Relaxed crystal structures

Ca2BeTiO5 (Imma), relaxed in r2SCAN:
{"group": "Imma", "cell": {"a": 5.318, "b": 13.496, "c": 5.452}, "sites": [["Ca", "8h", 0, 0.1306, 0.4952], ["Be", "4e", 0, 0.25, 0.0708], ["Ti", "4a", 0, 0, 0], ["O", "4c", 0.25, 0.25, 0.25], ["O", "8g", 0.25, 0.0211, 0.25], ["O", "8h", 0, 0.1438, 0.9181]]}

Ba2BeTiO5 (Imm2), relaxed in r2SCAN:
{"group": "Imm2", "cell": {"a": 5.634, "b": 14.351, "c": 5.883}, "sites": [["Ba", "4d", 0, 0.1204, 0.505], ["Ba", "4d", 0, 0.3798, 0.4906], ["Be", "2a", 0, 0, 0.0945], ["Be", "2b", 0, 0.5, 0.8953], ["Ti", "4d", 0, 0.2491, 0.0168], ["O", "4c", 0.2492, 0, 0.2443], ["O", "8e", 0.2443, 0.243, 0.233], ["O", "4d", 0, 0.1108, 0.9608], ["O", "4d", 0, 0.3895, 0.0234]]}

SrPb4Be16Ti4O29 (Cm), relaxed in r2SCAN:
{"group": "Cm", "cell": {"a": 5.515, "b": 5.498, "c": 33.336, "beta": 88.9}, "sites": [["Sr", "2a", 0.525, 0, 0], ["O", "2a", 0.0396, 0, 0.0002], ["Ti", "2a", 0.0121, 0, 0.0586], ["Ti", "2a", 0.0252, 0, 0.9416], ["O", "4b", 0.2877, 0.2473, 0.0581], ["O", "4b", 0.3008, 0.2475, 0.9424], ["Pb", "2a", 0.4826, 0, 0.119], ["Pb", "2a", 0.5101, 0, 0.8808], ["O", "2a", 0.0361, 0, 0.1189], ["O", "2a", 0.0634, 0, 0.8815], ["Ti", "2a", -0.0052, 0, 0.178], ["Ti", "2a", 0.0332, 0, 0.8225], ["O", "4b", 0.2778, 0.2451, 0.1787], ["O", "4b", 0.3196, 0.2448, 0.8219], ["Pb", "2a", 0.4766, 0, 0.2406], ["Pb", "2a", 0.5026, 0, 0.7582], ["O", "2a", 0.0187, 0, 0.2382], ["O", "2a", 0.0844, 0, 0.7618], ["Be", "2a", -0.0019, 0, 0.2843], ["O", "2a", 0.2375, 0, 0.3067], ["O", "2a", 0.7555, 0, 0.3066], ["Be", "4b", 0.2436, 0.251, 0.3345], ["O", "4b", -0.0095, 0.2513, 0.3624], ["Be", "2a", -0.0126, 0, 0.3901], ["Be", "2a", 0.4872, 0, 0.3902], ["O", "2a", 0.2338, 0, 0.4181], ["O", "2a", 0.7343, 0, 0.418], ["Be", "4b", 0.2308, 0.25, 0.4458], ["O", "4b", -0.0224, 0.25, 0.4737], ["Be", "2a", -0.0257, 0, 0.5014], ["Be", "2a", 0.4743, 0, 0.5014], ["O", "2a", 0.2211, 0, 0.5293], ["O", "2a", 0.721, 0, 0.5293], ["Be", "4b", 0.2179, 0.2501, 0.557], ["O", "4b", -0.0354, 0.2498, 0.585], ["Be", "2a", -0.038, 0, 0.6127], ["Be", "2a", 0.4609, 0, 0.6126], ["O", "2a", 0.2096, 0, 0.6407], ["O", "2a", 0.7066, 0, 0.6404], ["Be", "4b", 0.2064, 0.2529, 0.6683], ["O", "4b", -0.0502, 0.2397, 0.6964], ["Be", "2a", -0.0094, 0, 0.7185]]}

Be7NbO9F (P2), relaxed in r2SCAN:
{"group": "P2", "cell": {"a": 3.804, "b": 3.846, "c": 19.825, "beta": 90}, "sites": [["Nb", "2e", 0.7456, 0.032, 0.0697], ["O", "2e", 0.2508, -0.001, 0.0432], ["O", "2e", 0.7573, 0.5027, 0.0655], ["O", "2e", 0.7495, 0.001, 0.1668], ["F", "2e", 0.2499, 0.4999, 0.175], ["Be", "2e", -0.0048, 0.2481, 0.2149], ["Be", "2e", 0.5051, 0.7523, 0.2145], ["O", "2e", 0.75, 0.5004, 0.2624], ["O", "2e", 0.2501, 0.0001, 0.2621], ["Be", "2e", 0.4992, 0.2506, 0.3098], ["Be", "2e", 0.0009, 0.7499, 0.3098], ["O", "2e", 0.75, 0.0003, 0.3573], ["O", "2e", 0.25, 0.5002, 0.3574], ["Be", "2e", -0.0001, 0.2502, 0.4049], ["Be", "2e", 0.5002, 0.7503, 0.4049], ["O", "2e", 0.75, 0.5002, 0.4525], ["O", "2e", 0.25, 0.0002, 0.4524], ["Be", "1d", 0.5, 0.2503, 0.5], ["Be", "1b", 0, 0.7502, 0.5]]}

Be7NbO9F (P21), no spin, relaxed in r2SCAN:
{"group": "P2_1", "cell": {"a": 3.854, "b": 3.803, "c": 19.796, "beta": 89.74}, "sites": [["Nb", "2a", 0.0472, 0.7456, 0.0693], ["O", "2a", 0.0011, 0.2503, 0.0432], ["O", "2a", 0.5128, 0.7568, 0.0651], ["O", "2a", 0.009, 0.7494, 0.1665], ["F", "2a", 0.5072, 0.25, 0.1748], ["Be", "2a", 0.2546, 0.9953, 0.2147], ["Be", "2a", 0.7589, 0.5052, 0.2143], ["O", "2a", 0.5059, 0.75, 0.2622], ["O", "2a", 0.0055, 0.2501, 0.2619], ["Be", "2a", 0.2549, 0.4992, 0.3096], ["Be", "2a", 0.7542, 0.001, 0.3096], ["O", "2a", 0.0034, 0.7501, 0.3572], ["O", "2a", 0.5034, 0.2501, 0.3573], ["Be", "2a", 0.2522, -0.0001, 0.4048], ["Be", "2a", 0.7523, 0.5002, 0.4048], ["O", "2a", 0.5011, 0.7501, 0.4524], ["O", "2a", 0.0011, 0.2501, 0.4524], ["Be", "2a", 0.25, 0.5001, 0.5]]}

Be7NbO9F (P2), relaxed in LDA:
{"group": "P2", "cell": {"a": 3.771, "b": 3.8, "c": 19.634, "beta": 90.05}, "sites": [["Nb", "2e", 0.7433, 0.022, 0.0695], ["O", "2e", 0.2516, 0.0021, 0.0428], ["O", "2e", 0.7655, 0.5058, 0.0648], ["O", "2e", 0.7475, 0.0034, 0.1669], ["F", "2e", 0.2487, 0.5025, 0.1745], ["Be", "2e", -0.0058, 0.251, 0.2146], ["Be", "2e", 0.5032, 0.7544, 0.2145], ["O", "2e", 0.7489, 0.5028, 0.2623], ["O", "2e", 0.2488, 0.0026, 0.262], ["Be", "2e", 0.4983, 0.253, 0.3097], ["Be", "2e", -0.0001, 0.7525, 0.3097], ["O", "2e", 0.7493, 0.0027, 0.3572], ["O", "2e", 0.2493, 0.5027, 0.3574], ["Be", "2e", -0.0006, 0.2527, 0.4049], ["Be", "2e", 0.4997, 0.7528, 0.4049], ["O", "2e", 0.7498, 0.5027, 0.4524], ["O", "2e", 0.2498, 0.0027, 0.4524], ["Be", "1d", 0.5, 0.2527, 0.5], ["Be", "1b", 0, 0.7527, 0.5]]}

Be7TaO9F (P2221), relaxed in r2SCAN:
{"group": "P222_1", "cell": {"a": 3.829, "b": 19.83, "c": 3.812}, "sites": [["Be", "2a", 0.25, 0, 0], ["Be", "4e", 0.2479, 0.2855, 0.5052], ["Be", "4e", 0.2499, 0.0952, 0.5002], ["Be", "4e", 0.2504, 0.1903, 0.001], ["Ta", "2c", 0, 0.5693, 0.25], ["O", "2c", 0, 0.0476, 0.25], ["O", "2c", 0, 0.2381, 0.25], ["O", "2c", 0, 0.4572, 0.25], ["O", "2c", 0, 0.6664, 0.25], ["O", "2c", 0, 0.8572, 0.25], ["O", "2d", 0.5, 0.1427, 0.25], ["O", "2d", 0.5, 0.5658, 0.25], ["O", "2d", 0.5, 0.7622, 0.25], ["O", "2d", 0.5, 0.9524, 0.25], ["F", "2d", 0.5, 0.3251, 0.25]]}

Be6NbO7(BO3) (P2), relaxed in r2SCAN:
{"group": "P2", "cell": {"a": 3.798, "b": 3.844, "c": 21.969, "beta": 89.56}, "sites": [["Nb", "2e", 0.7528, 0.028, 0.0626], ["O", "2e", 0.2471, -0.0034, 0.0379], ["O", "2e", 0.7345, 0.4994, 0.0599], ["O", "2e", 0.7596, 0.9945, 0.1488], ["B", "2e", 0.7613, -0.0102, 0.2103], ["O", "2e", 0.983, 0.2086, 0.2428], ["O", "2e", 0.5402, 0.7678, 0.2428], ["Be", "2e", 0.7598, 0.4885, 0.2849], ["Be", "2e", 0.2594, -0.0119, 0.2853], ["O", "2e", 0.5026, 0.2436, 0.3281], ["O", "2e", 0.0129, 0.733, 0.3282], ["Be", "2e", 0.7558, -0.0117, 0.3708], ["Be", "2e", 0.2558, 0.4882, 0.3715], ["O", "2e", 0.003, 0.2374, 0.4141], ["O", "2e", 0.5047, 0.7392, 0.4141], ["Be", "2e", 0.7519, 0.4883, 0.457], ["Be", "2e", 0.2519, -0.0117, 0.4571], ["O", "1d", 0.5, 0.2386, 0.5], ["O", "1b", 0, 0.7379, 0.5]]}

Be18NbWO22F3 (P1), relaxed in r2SCAN:
{"group": "P1", "cell": {"a": 3.808, "b": 3.807, "c": 25.258, "alpha": 89.93, "beta": 94.09, "gamma": 90.03}, "sites": [["Nb", "1a", 0.0623, 0.02, 0.0846], ["W", "1a", 0.9063, -0.0192, 0.9133], ["F", "1a", 0.995, 1.0328, 0.9877], ["O", "1a", 0.5365, 0.0446, 0.071], ["O", "1a", 0.0288, 0.5376, 0.0712], ["O", "1a", 0.44, 0.0098, 0.9151], ["O", "1a", 0.9368, 0.5132, 0.9151], ["O", "1a", 0.0904, 0.0267, 0.161], ["O", "1a", 0.9096, 0.0199, 0.8381], ["F", "1a", 0.5927, 0.5272, 0.1672], ["F", "1a", 0.4058, 0.5197, 0.8306], ["Be", "1a", 0.3542, 0.273, 0.1981], ["Be", "1a", 0.8614, 0.7802, 0.1981], ["O", "1a", 0.6259, 0.0263, 0.2362], ["O", "1a", 0.1258, 0.5262, 0.2362], ["Be", "1a", 0.394, 0.7754, 0.2733], ["Be", "1a", 0.8928, 0.2766, 0.2733], ["O", "1a", 0.1615, 0.0257, 0.3114], ["O", "1a", 0.6615, 0.5257, 0.3115], ["Be", "1a", 0.4289, 0.2753, 0.3485], ["Be", "1a", 0.9292, 0.7755, 0.3485], ["O", "1a", 0.6971, 0.0251, 0.3866], ["O", "1a", 0.1971, 0.5251, 0.3866], ["Be", "1a", 0.4647, 0.7748, 0.4236], ["Be", "1a", 0.9647, 0.2748, 0.4236], ["O", "1a", 0.2327, 0.0245, 0.4617], ["O", "1a", 0.7327, 0.5245, 0.4617], ["Be", "1a", 0.5003, 0.2742, 0.4988], ["Be", "1a", 0.0003, 0.7742, 0.4988], ["O", "1a", 0.7684, 0.0239, 0.5368], ["O", "1a", 0.2684, 0.5239, 0.5368], ["Be", "1a", 0.5359, 0.7736, 0.5739], ["Be", "1a", 0.036, 0.2737, 0.5739], ["O", "1a", 0.304, 0.0233, 0.612], ["O", "1a", 0.804, 0.5233, 0.612], ["Be", "1a", 0.5717, 0.2729, 0.649], ["Be", "1a", 0.0715, 0.7731, 0.649], ["O", "1a", 0.8397, 0.0227, 0.6872], ["O", "1a", 0.3396, 0.5227, 0.6871], ["Be", "1a", 0.6066, 0.7718, 0.7242], ["Be", "1a", 0.1079, 0.273, 0.7242], ["O", "1a", 0.3755, 0.0219, 0.7623], ["O", "1a", 0.8751, 0.5223, 0.7623], ["Be", "1a", 0.6453, 0.2698, 0.7994], ["Be", "1a", 0.1409, 0.7742, 0.7994]]}

Be7NbO9F (P2), relaxed in r2SCAN:
{"group": "P2", "cell": {"a": 3.795, "b": 3.812, "c": 42.068, "beta": 92.18}, "sites": [["Nb", "2e", 0.7768, 0.0477, 0.0332], ["O", "2e", 0.2558, 0.029, 0.0198], ["O", "2e", 0.7346, 0.5306, 0.0324], ["O", "2e", 0.8213, 0.0258, 0.0783], ["Nb", "2e", 0.84, 0.028, 0.1232], ["O", "2e", 0.8453, 0.5001, 0.1334], ["O", "2e", 0.3443, -0.0102, 0.1317], ["F", "2e", 0.8684, 0.001, 0.1873], ["F", "2e", 0.3688, 0.5002, 0.1884], ["Be", "2e", 0.1286, 0.2528, 0.2071], ["Be", "2e", 0.6248, 0.7484, 0.2071], ["O", "2e", 0.8861, 0.5007, 0.2296], ["O", "2e", 0.3862, 0.0005, 0.2295], ["Be", "2e", 0.6456, 0.2506, 0.2521], ["Be", "2e", 0.1457, 0.7506, 0.2521], ["O", "2e", 0.9051, 0.0006, 0.2746], ["O", "2e", 0.4051, 0.5006, 0.2746], ["Be", "2e", 0.1646, 0.2506, 0.2972], ["Be", "2e", 0.6646, 0.7506, 0.2972], ["O", "2e", 0.9241, 0.5006, 0.3197], ["O", "2e", 0.4241, 0.0006, 0.3197], ["Be", "2e", 0.6836, 0.2506, 0.3422], ["Be", "2e", 0.1836, 0.7506, 0.3422], ["O", "2e", 0.9431, 0.0006, 0.3648], ["O", "2e", 0.4431, 0.5006, 0.3648], ["Be", "2e", 0.2026, 0.2506, 0.3873], ["Be", "2e", 0.7026, 0.7506, 0.3873], ["O", "2e", 0.9621, 0.5006, 0.4099], ["O", "2e", 0.4621, 0.0006, 0.4099], ["Be", "2e", 0.7215, 0.2506, 0.4324], ["Be", "2e", 0.2215, 0.7506, 0.4324], ["O", "2e", 0.981, 0.0006, 0.4549], ["O", "2e", 0.481, 0.5006, 0.4549], ["Be", "2e", 0.2405, 0.2506, 0.4775], ["Be", "2e", 0.7405, 0.7506, 0.4775], ["O", "1b", 0, 0.5006, 0.5], ["O", "1d", 0.5, 0.0006, 0.5]]}

Be7NbO9F (C2), relaxed in r2SCAN:
{"group": "I2", "cell": {"a": 3.854, "b": 3.803, "c": 39.592, "beta": 89.74}, "sites": [["Nb", "4c", 0.797, 0.7456, 0.7847], ["O", "4c", 0.7512, 0.2508, 0.7716], ["O", "4c", 0.2627, 0.7574, 0.7826], ["O", "4c", 0.759, 0.7495, 0.8333], ["F", "4c", 0.2572, 0.2499, 0.8374], ["Be", "4c", 0.0046, 0.9953, 0.8574], ["Be", "4c", 0.5089, 0.5052, 0.8571], ["O", "4c", 0.2559, 0.7501, 0.8811], ["O", "4c", 0.7555, 0.2502, 0.8809], ["Be", "4c", 0.0049, 0.4993, 0.9048], ["Be", "4c", 0.5042, 0.001, 0.9048], ["O", "4c", 0.7534, 0.7502, 0.9286], ["O", "4c", 0.2534, 0.2501, 0.9287], ["Be", "4c", 0.0022, 0, 0.9524], ["Be", "4c", 0.5023, 0.5003, 0.9524], ["O", "4c", 0.2511, 0.7501, 0.9762], ["O", "4c", 0.7511, 0.2501, 0.9762], ["Be", "2a", 0, 0.5001, 0], ["Be", "2b", 0.5, 0.0002, 0]]}
